Computed properties of BeLa2Sb2Se (P-6m2)

BeLa2Sb2Se was built from BeLa2P2Se (P-6m2; itself a randomly generated crystal) by replacing P by Sb.

Method
The geometry is from PBEsol (VASP, 450 eV cutoff) under symmetry constraints. Single-point runs followed with G0W0@PBE (ABINIT). Values from the machine-learned potential PET-OMat-S follow a separate relaxation.

Computing times, on virtual CPUs of a shared Intel Xeon (Granite Rapids) server
Method | k-points | One run
PBEsol (VASP) | 6×6×2 | not given
r2SCAN (our DFT code) | 6×6×2 | 36 s on 1 CPU
B3LYP+D3(BJ) (our DFT code) | 4×4×1 | 1.8 min on 1 CPU
G0W0@PBE (ABINIT) | 3×3×1 | not given
PET-OMat-S | n/a | under 1 s on 1 CPU
One run is the wall time to compute the 6-atom cell from scratch, at fixed geometry with those k-points, plus any analysis of its bands, orbitals and charges, which differs between methods.

A machine-learned potential finds that this structure, once disturbed, distorts and gains at least 193 meV per atom. The G0W0@PBE k-mesh misses a band edge, which was reached by a step of 0.36 eV along the PBEsol bands.

Structure
The crystal is hexagonal, P-6m2 (No. 187), with a = 4.539 Å, c = 11.702 Å. Its sites are Be 1f (2/3, 1/3, 1/2); Sb 2i (2/3, 1/3, 0.3067); Se 1a (0, 0, 0); La 2h (1/3, 2/3, 0.1655). La has 3 Sb at 3.10 and 3 Se at 3.26 Å.

Stability
At 0 K, PBEsol in our DFT code finds a vibration that is very soft or unstable.

Properties
Property | PBEsol | G0W0@PBE | PET-OMat-S
Band gap (eV) | 0.17 | 0.51 | n/a
Formation energy (eV/atom) | −0.583 | n/a | −0.670
Volume per atom (Å³) | 34.79 | n/a | 36.41
Highest TO phonon at Γ (cm⁻¹) | n/a | n/a | 739

The hybrid B3LYP+D3(BJ) in our DFT code disagrees on the band gap, giving 1.20 eV. r2SCAN in our DFT code disagrees on the formation energy, giving −0.879 eV/atom. PBE in the program GPAW has no result, as it didn't converge within the allowed steps. The hybrid PBE0@PBE in the program GPAW has no result, as it didn't converge within the allowed steps.